Relaxed surfaces of Ni2Pt (P2/m)

Miller indices refer to the conventional cell with roughly a = 4.5 Å, b = 2.6 Å, c = 6.3 Å, beta = 88.5°. A slab's termination, or an adsorbate's site, needn't be the most stable one. Unless it was free, the lattice is the bulk crystal's, which may come from another functional.

A (001) slab (8 Ni and 4 Pt atoms, net moment 8.6 μB), relaxed in r2SCAN:
12
Lattice="2.6627 0 0 0 4.4316 0 0 0 24.6743" pbc="T T F"
Pt 1.331 0.728 7.117
Ni 0 2.943 7.174
Ni 0 0.011 9.169
Ni 1.331 2.217 9.181
Ni 0 1.527 11.225
Pt 1.331 3.72 11.223
Ni 0 3.131 13.449
Pt 1.331 0.937 13.451
Ni 0 0.215 15.505
Ni 1.331 2.44 15.493
Ni 0 1.715 17.5
Pt 1.331 3.929 17.557

A (001) slab with O added as an adsorbate (32 Ni, 1 O and 16 Pt atoms, net moment 34.4 μB), relaxed in r2SCAN with the first 24 atoms held:
49
Lattice="5.3253 4.4316 0 -5.3253 4.4316 0 0 0 24.6743" pbc="T T F"
Ni -2.663 2.943 5.924
Ni 0 2.943 5.924
Ni 2.663 2.943 5.924
Pt -3.994 5.16 5.867
Pt -1.331 5.16 5.867
Pt 1.331 5.16 5.867
Pt 3.994 5.16 5.867
Ni 0 7.374 5.924
Ni 0 0.011 7.919
Ni -1.331 2.217 7.931
Ni 1.331 2.217 7.931
Ni -2.663 4.442 7.919
Ni 0 4.442 7.919
Ni 2.663 4.442 7.919
Ni -1.331 6.649 7.931
Ni 1.331 6.649 7.931
Ni 0 1.527 9.975
Pt -3.994 3.72 9.973
Pt -1.331 3.72 9.973
Pt 1.331 3.72 9.973
Pt 3.994 3.72 9.973
Ni -2.663 5.958 9.975
Ni 0 5.958 9.975
Ni 2.663 5.958 9.975
Ni -2.662 3.126 12.202
Ni 0 3.126 12.202
Ni 2.663 3.125 12.204
Pt -3.998 5.363 12.202
Pt -1.331 5.368 12.186
Pt 1.335 5.363 12.202
Pt 3.994 5.365 12.205
Ni -0.001 7.557 12.204
Ni -2.659 4.649 14.238
Ni -0.003 4.649 14.238
Ni -1.331 6.876 14.247
Ni -0.003 0.21 14.263
Ni -1.331 2.437 14.252
Ni 1.309 2.425 14.256
Ni 2.665 4.641 14.263
Ni 1.354 6.856 14.256
Ni -2.673 6.15 16.22
Ni 0.011 6.15 16.22
Ni 0.032 1.743 16.349
Pt -3.971 3.928 16.288
Pt 1.309 3.928 16.288
Pt -1.331 3.987 16.284
Ni 2.63 6.175 16.349
Pt 3.994 3.85 16.358
O -1.331 1.18 17.45

A (001) slab with O added as an adsorbate (32 Ni, 1 O and 16 Pt atoms, net moment 34.2 μB), relaxed in r2SCAN with the first 24 atoms held:
49
Lattice="5.3253 4.4316 0 -5.3253 4.4316 0 0 0 24.6743" pbc="T T F"
Ni -2.663 2.943 5.924
Ni 0 2.943 5.924
Ni 2.663 2.943 5.924
Pt -3.994 5.16 5.867
Pt -1.331 5.16 5.867
Pt 1.331 5.16 5.867
Pt 3.994 5.16 5.867
Ni 0 7.374 5.924
Ni 0 0.011 7.919
Ni -1.331 2.217 7.931
Ni 1.331 2.217 7.931
Ni -2.663 4.442 7.919
Ni 0 4.442 7.919
Ni 2.663 4.442 7.919
Ni -1.331 6.649 7.931
Ni 1.331 6.649 7.931
Ni 0 1.527 9.975
Pt -3.994 3.72 9.973
Pt -1.331 3.72 9.973
Pt 1.331 3.72 9.973
Pt 3.994 3.72 9.973
Ni -2.663 5.958 9.975
Ni 0 5.958 9.975
Ni 2.663 5.958 9.975
Ni -2.665 3.124 12.201
Ni 0.003 3.124 12.201
Ni 2.662 3.123 12.198
Pt -3.994 5.359 12.199
Pt -1.331 5.365 12.192
Pt 1.332 5.359 12.199
Pt 3.994 5.367 12.207
Ni 0.001 7.555 12.198
Ni -1.331 2.442 14.24
Ni -1.331 6.872 14.229
Ni 0.009 0.218 14.253
Ni 1.315 2.412 14.258
Ni -2.64 4.645 14.256
Ni -0.022 4.645 14.256
Ni 2.654 4.65 14.253
Ni 1.348 6.844 14.258
Ni -2.668 6.132 16.232
Ni 0.006 6.132 16.232
Ni 0.025 1.68 16.345
Pt -4.013 3.922 16.285
Pt 1.35 3.922 16.285
Pt 3.994 3.87 16.283
Ni 2.638 6.111 16.345
Pt -1.331 3.981 16.363
O -1.331 2.245 17.469
